Relaxed structures from a DFT study of these cases:
- a single Ru adatom on TiN(111), with a full layer of F in the places of the next N
- a 2-atom Ru cluster on TiN(111), with a full layer of F in the places of the next N
- a 3-atom Ru cluster on TiN(111), with a full layer of F in the places of the next N

They can include metastable forms and reference structures, such as a clean host or a free molecule. Learned potentials proposed many of the starting structures, and made any amorphous part.

A slab (F12N36O12Ru3Ti48), relaxed in RPBE with the first 48 atoms held:
111
Lattice="10.3475 0 0 -5.1737 8.9612 0 0 0 27.9" pbc="T T F"
O 1.725 0 2
O 6.898 0 2
O -0.862 1.494 2
O 4.311 1.494 2
O 1.725 2.987 2
O 6.898 2.987 2
O -0.862 4.481 2
O 4.311 4.481 2
O -3.449 5.974 2
O 1.725 5.974 2
O -0.862 7.468 2
O 4.311 7.468 2
Ti 3.449 0 2.95
Ti 8.623 0 2.95
Ti 0.862 1.494 2.95
Ti 6.036 1.494 2.95
Ti -1.725 2.987 2.95
Ti 3.449 2.987 2.95
Ti 0.862 4.481 2.95
Ti 6.036 4.481 2.95
Ti -1.725 5.974 2.95
Ti 3.449 5.974 2.95
Ti -4.312 7.468 2.95
Ti 0.862 7.468 2.95
N 0 0 4.17
N 5.174 0 4.17
N 2.587 1.494 4.17
N 7.761 1.494 4.17
N 0 2.987 4.17
N 5.174 2.987 4.17
N -2.587 4.481 4.17
N 2.587 4.481 4.17
N 0 5.974 4.17
N 5.174 5.974 4.17
N -2.587 7.468 4.17
N 2.587 7.468 4.17
Ti 1.725 0 5.389
Ti 6.898 0 5.389
Ti -0.862 1.494 5.389
Ti 4.311 1.494 5.389
Ti 1.725 2.987 5.389
Ti 6.898 2.987 5.389
Ti -0.862 4.481 5.389
Ti 4.311 4.481 5.389
Ti -3.449 5.974 5.389
Ti 1.725 5.974 5.389
Ti -0.862 7.468 5.389
Ti 4.311 7.468 5.389
N 0.857 1.487 6.65
N -1.723 5.978 6.637
N 3.446 5.966 6.65
N 3.461 0.017 6.652
N 6.044 1.508 6.656
N 3.445 2.987 6.653
N 8.614 2.983 6.651
N 0.853 4.481 6.651
N 6.037 4.47 6.651
N -4.306 7.46 6.651
N 0.871 7.486 6.652
N 3.45 8.958 6.652
Ti 5.194 0.036 7.915
Ti 2.57 1.509 7.91
Ti 7.775 1.463 7.922
Ti -0.012 2.982 7.887
Ti 5.14 2.984 7.922
Ti -2.569 4.511 7.898
Ti 2.566 4.464 7.918
Ti 0.002 6.015 7.886
Ti 5.175 5.961 7.887
Ti -2.553 7.49 7.886
Ti 2.608 7.461 7.909
Ti 5.17 8.935 7.918
N 6.897 2.985 9.139
N -3.432 5.969 9.15
N 1.715 5.978 9.121
N -3.441 8.955 9.121
N 6.919 0.01 9.196
N 4.31 1.516 9.196
N 9.482 1.466 9.171
N 1.773 2.989 9.167
N -0.875 4.493 9.15
N 4.289 4.464 9.172
N -0.888 7.422 9.153
N 4.289 7.51 9.167
Ti 0.876 1.514 10.212
Ti 0.843 4.467 10.211
Ti 3.459 5.996 10.212
Ti 6.034 7.444 10.211
Ti 0.83 7.478 10.214
Ti -1.7 8.938 10.213
Ti 8.595 2.959 10.329
Ti 6.026 4.443 10.329
Ti 6.085 1.579 10.41
Ti 8.563 0.096 10.492
Ti 3.562 2.983 10.492
Ti -1.845 5.766 10.476
F 2.514 1.308 11.475
F 0.237 2.981 11.532
F 2.484 4.641 11.456
F 0.009 5.986 11.487
F 5.05 6.177 11.532
F 2.463 7.313 11.475
F -2.581 7.481 11.487
F -0.062 8.854 11.519
F -4.983 8.952 11.456
Ru 7.745 1.944 12.27
Ru 5.571 3.199 12.27
Ru 7.744 4.452 12.405
F 8.51 0.2 12.784
F 3.677 3.004 12.784
F -2.022 5.465 13.908

A slab (F12N36O12Ru3Ti48), relaxed in PBEsol with the first 48 atoms held:
111
Lattice="10.3475 0 0 -5.1737 8.9612 0 0 0 27.9" pbc="T T F"
O 1.725 0 2
O 6.898 0 2
O -0.862 1.494 2
O 4.311 1.494 2
O 1.725 2.987 2
O 6.898 2.987 2
O -0.862 4.481 2
O 4.311 4.481 2
O -3.449 5.974 2
O 1.725 5.974 2
O -0.862 7.468 2
O 4.311 7.468 2
Ti 3.449 0 2.95
Ti 8.623 0 2.95
Ti 0.862 1.494 2.95
Ti 6.036 1.494 2.95
Ti -1.725 2.987 2.95
Ti 3.449 2.987 2.95
Ti 0.862 4.481 2.95
Ti 6.036 4.481 2.95
Ti -1.725 5.974 2.95
Ti 3.449 5.974 2.95
Ti -4.312 7.468 2.95
Ti 0.862 7.468 2.95
N 0 0 4.17
N 5.174 0 4.17
N 2.587 1.494 4.17
N 7.761 1.494 4.17
N 0 2.987 4.17
N 5.174 2.987 4.17
N -2.587 4.481 4.17
N 2.587 4.481 4.17
N 0 5.974 4.17
N 5.174 5.974 4.17
N -2.587 7.468 4.17
N 2.587 7.468 4.17
Ti 1.725 0 5.389
Ti 6.898 0 5.389
Ti -0.862 1.494 5.389
Ti 4.311 1.494 5.389
Ti 1.725 2.987 5.389
Ti 6.898 2.987 5.389
Ti -0.862 4.481 5.389
Ti 4.311 4.481 5.389
Ti -3.449 5.974 5.389
Ti 1.725 5.974 5.389
Ti -0.862 7.468 5.389
Ti 4.311 7.468 5.389
N 3.462 0.016 6.604
N 0.86 1.486 6.603
N 6.044 1.507 6.611
N 3.444 2.986 6.606
N 8.616 2.982 6.604
N 0.855 4.482 6.602
N 6.035 4.472 6.604
N -1.722 5.979 6.59
N 3.444 5.969 6.603
N -4.307 7.462 6.602
N 0.87 7.487 6.604
N 3.451 8.956 6.606
Ti 5.192 0.032 7.837
Ti 2.579 1.507 7.84
Ti 7.779 1.463 7.838
Ti -0.003 2.982 7.81
Ti 5.138 2.988 7.838
Ti -2.57 4.51 7.808
Ti 2.57 4.466 7.842
Ti 0.002 6.01 7.808
Ti 5.171 5.969 7.81
Ti -2.557 7.487 7.808
Ti 2.602 7.467 7.84
Ti 5.17 8.939 7.842
N 6.899 2.989 9.02
N -0.877 4.491 9.032
N -3.433 5.967 9.032
N 1.713 5.98 9.006
N -0.89 7.419 9.044
N -3.439 8.954 9.006
N 6.921 0.013 9.088
N 4.311 1.519 9.088
N 9.481 1.462 9.061
N 1.778 2.99 9.066
N 4.286 4.461 9.061
N 4.287 7.515 9.066
Ti 0.875 1.502 10.075
Ti 0.843 4.479 10.074
Ti 3.45 5.99 10.075
Ti 0.829 7.473 10.079
Ti 6.045 7.45 10.074
Ti -1.704 8.935 10.079
Ti 8.605 2.967 10.177
Ti 6.027 4.456 10.177
Ti 6.086 1.581 10.25
Ti -1.836 5.782 10.302
Ti 8.574 0.081 10.352
Ti 3.544 2.985 10.352
F 2.502 1.3 11.295
F 0.208 2.979 11.334
F 2.468 4.653 11.285
F 0.006 5.988 11.301
F 5.063 6.149 11.334
F 2.462 7.297 11.295
F -2.579 7.48 11.301
F -4.965 8.944 11.285
F -0.054 8.868 11.328
Ru 7.732 1.963 12.06
Ru 5.595 3.195 12.059
Ru 7.74 4.445 12.186
F 8.519 0.199 12.442
F 3.673 2.996 12.442
F -1.976 5.535 13.574
